Relaxed crystal structures

W7Te6S8 (P-6), relaxed in HSE06+D3:
{"group": "P-6", "cell": {"a": 6.147, "c": 13.26}, "sites": [["W", "1a", 0, 0, 0], ["W", "3j", 0.5028, 0.0006, 0], ["S", "2i", "2/3", "1/3", 0.1198], ["S", "6l", 0.1632, 0.3335, 0.1189], ["W", "3k", 0.3324, -0.0009, 0.5], ["Te", "6l", 0.6666, 0.0018, 0.3666]]}

W8Mo3Te6S16 (P321), relaxed in HSE06+D3:
{"group": "P321", "cell": {"a": 6.182, "c": 19.222}, "sites": [["W", "2d", "2/3", "1/3", 0.1555], ["W", "6g", 0.168, 0.3336, 0.1556], ["S", "2d", "1/3", "2/3", 0.0738], ["S", "6g", 0.3333, 0.1656, 0.0738], ["S", "2d", "1/3", "2/3", 0.2379], ["S", "6g", 0.3332, 0.1641, 0.2373], ["Mo", "3f", 0.3329, 0, 0.5], ["Te", "6g", 0.6651, -0.0014, 0.4089]]}

TaW2TcS8 (Cmcm), relaxed in HSE06+D3:
{"group": "Cmcm", "cell": {"a": 6.265, "b": 10.863, "c": 11.942}, "sites": [["Ta", "4c", 0, 0.1649, 0.25], ["Tc", "4c", 0, 0.6654, 0.25], ["W", "8g", 0.2516, 0.4168, 0.25], ["S", "8f", 0, 0.3355, 0.1186], ["S", "8f", 0, 0.8313, 0.1216], ["S", "16h", 0.2554, 0.0824, 0.1192]]}

TaW4TcS12 (Pmmn), relaxed in HSE06+D3:
{"group": "Pmmn", "origin": 2, "cell": {"a": 9.389, "b": 11.916, "c": 5.421}, "sites": [["Ta", "2a", 0.25, 0.25, 0.0799], ["Tc", "2b", 0.25, 0.75, 0.418], ["W", "4f", 0.585, 0.25, 0.0836], ["W", "4f", 0.4185, 0.25, 0.5801], ["S", "4e", 0.25, 0.1183, 0.4193], ["S", "4e", 0.25, 0.8795, 0.0876], ["S", "8g", 0.5857, 0.1206, 0.4167], ["S", "8g", 0.4206, 0.1178, 0.9121]]}

W5Te2Se2S6 (P-6), relaxed in HSE06+D3:
{"group": "P-6", "cell": {"a": 6.245, "c": 25.374}, "sites": [["W", "1c", "1/3", "2/3", 0], ["W", "3j", 0.3296, 0.1648, 0], ["Se", "2i", "2/3", "1/3", 0.0671], ["S", "6l", 0.1666, 0.3332, 0.0616], ["W", "2i", "2/3", "1/3", 0.2391], ["W", "6l", 0.1662, 0.3298, 0.2394], ["Se", "2h", "1/3", "2/3", 0.1723], ["S", "6l", 0.3326, 0.1653, 0.1777], ["Se", "2h", "1/3", "2/3", 0.307], ["S", "6l", 0.3341, 0.1647, 0.3007], ["W", "3k", 0.3335, 0.0005, 0.5], ["Te", "6l", 0.6657, -0.0012, 0.4311]]}

W15Te6Se14S10 (P-6), relaxed in HSE06+D3:
{"group": "P-6", "cell": {"a": 6.309, "c": 25.631}, "sites": [["W", "1c", "1/3", "2/3", 0], ["W", "3j", 0.3282, 0.1641, 0], ["Se", "2i", "2/3", "1/3", 0.0655], ["S", "6l", 0.1671, 0.3342, 0.0607], ["W", "2i", "2/3", "1/3", 0.2402], ["W", "6l", 0.169, 0.3377, 0.2402], ["S", "2h", "1/3", "2/3", 0.1791], ["Se", "6l", 0.3323, 0.166, 0.1741], ["S", "2h", "1/3", "2/3", 0.3002], ["Se", "6l", 0.3334, 0.1664, 0.3066], ["W", "3k", 0.3348, 0.004, 0.5], ["Te", "2g", 0, 0, 0.4322], ["Te", "2h", "1/3", "2/3", 0.4331], ["Te", "2i", "2/3", "1/3", 0.4317]]}

W15Te6Se10S14 (P-6), relaxed in HSE06+D3:
{"group": "P-6", "cell": {"a": 6.277, "c": 25.533}, "sites": [["W", "1c", "1/3", "2/3", 0], ["W", "3j", 0.3383, 0.1692, 0], ["S", "2i", "2/3", "1/3", 0.0614], ["Se", "6l", 0.1661, 0.3322, 0.0666], ["W", "2i", "2/3", "1/3", 0.2415], ["W", "6l", 0.1659, 0.3292, 0.2416], ["Se", "2h", "1/3", "2/3", 0.1755], ["S", "6l", 0.334, 0.1659, 0.1805], ["Se", "2h", "1/3", "2/3", 0.3085], ["S", "6l", 0.3338, 0.1645, 0.3024], ["W", "3k", 0.3334, 0.0004, 0.5], ["Te", "6l", 0.6656, -0.0012, 0.4318]]}

W15Te6Se10S14 (P-6), relaxed in r2SCAN+rVV10:
{"group": "P-6", "cell": {"a": 6.393, "c": 26.822}, "sites": [["W", "1c", "1/3", "2/3", 0], ["W", "3j", 0.3389, 0.1694, 0], ["S", "2i", "2/3", "1/3", 0.0584], ["Se", "6l", 0.1662, 0.3325, 0.0633], ["W", "2i", "2/3", "1/3", 0.2415], ["W", "6l", 0.1648, 0.3283, 0.2416], ["Se", "2h", "1/3", "2/3", 0.1786], ["S", "6l", 0.3339, 0.1664, 0.1835], ["Se", "2h", "1/3", "2/3", 0.3049], ["S", "6l", 0.3338, 0.1657, 0.2995], ["W", "3k", 0.3334, 0.0002, 0.5], ["Te", "6l", 0.6661, -0.0007, 0.435]]}

W15Te6Se10S14 (P3), relaxed in HSE06+D3:
{"group": "P3", "cell": {"a": 6.286, "c": 25.414}, "sites": [["W", "1b", "1/3", "2/3", 0], ["W", "3d", 0.3384, 0.1692, 0], ["S", "1c", "2/3", "1/3", 0.0617], ["S", "1c", "2/3", "1/3", 0.9383], ["Se", "3d", 0.1661, 0.3322, 0.0668], ["Se", "3d", 0.1661, 0.3322, 0.9332], ["W", "1c", "2/3", "1/3", 0.2426], ["W", "1c", "2/3", "1/3", 0.7576], ["W", "3d", 0.1656, 0.3289, 0.2426], ["W", "3d", 0.1646, 0.3291, 0.7574], ["Se", "1b", "1/3", "2/3", 0.1762], ["Se", "1b", "1/3", "2/3", 0.8238], ["S", "3d", 0.3343, 0.1662, 0.1813], ["S", "3d", 0.3338, 0.1669, 0.8187], ["Se", "1b", "1/3", "2/3", 0.3093], ["Se", "1b", "1/3", "2/3", 0.6905], ["S", "3d", 0.3336, 0.1647, 0.3038], ["S", "3d", 0.3343, 0.1671, 0.6962], ["W", "3d", 0.3342, 0.0604, 0.5017], ["Te", "3d", 0.6419, -0.025, 0.4323], ["Te", "1a", 0, 0, 0.5749], ["Te", "1b", "1/3", "2/3", 0.5511], ["Te", "1c", "2/3", "1/3", 0.5752]]}

W15Te6Se10S14 (Cm), relaxed in HSE06+D3:
{"group": "Cm", "cell": {"a": 5.582, "b": 9.672, "c": 31.569, "beta": 89.73}, "sites": [["W", "2a", 0.344, 0, 0.103], ["W", "4b", 0.3158, 0.3245, 0.1032], ["Te", "2a", -0.0054, 0, 0.045], ["Te", "2a", -0.008, 0, 0.1609], ["S", "4b", -0.0072, 0.3322, 0.0541], ["S", "4b", -0.0102, 0.3335, 0.1525], ["W", "2a", -0.0329, 0, 0.3019], ["W", "4b", 0.9613, 0.3353, 0.3018], ["S", "2a", 0.2988, 0, 0.2539], ["Se", "2a", 0.297, 0, 0.3557], ["Se", "4b", 0.2973, 0.3326, 0.2489], ["Se", "4b", 0.2943, 0.3324, 0.3546], ["W", "2a", 0.3081, 0, 0.5024], ["W", "4b", 0.2777, 0.3232, 0.5024], ["Te", "2a", -0.0442, 0, 0.445], ["Te", "2a", -0.0471, 0, 0.5599], ["S", "4b", -0.0442, 0.3333, 0.453], ["S", "4b", -0.0468, 0.3333, 0.5518], ["W", "2a", 0.6154, 0, 0.7033], ["W", "4b", 0.6202, 0.3358, 0.7028], ["Se", "2a", 0.29, 0, 0.6492], ["S", "2a", 0.2826, 0, 0.751], ["Se", "4b", 0.285, 0.3325, 0.6503], ["Se", "4b", 0.2847, 0.3318, 0.756], ["W", "2a", -0.0602, 0, 0.9018], ["W", "4b", 0.9127, 0.3241, 0.9014], ["Te", "2a", 0.5893, 0, 0.8438], ["Te", "2a", 0.5848, 0, 0.9598], ["S", "4b", 0.5898, 0.3338, 0.8523], ["S", "4b", 0.5879, 0.3324, 0.9507]]}
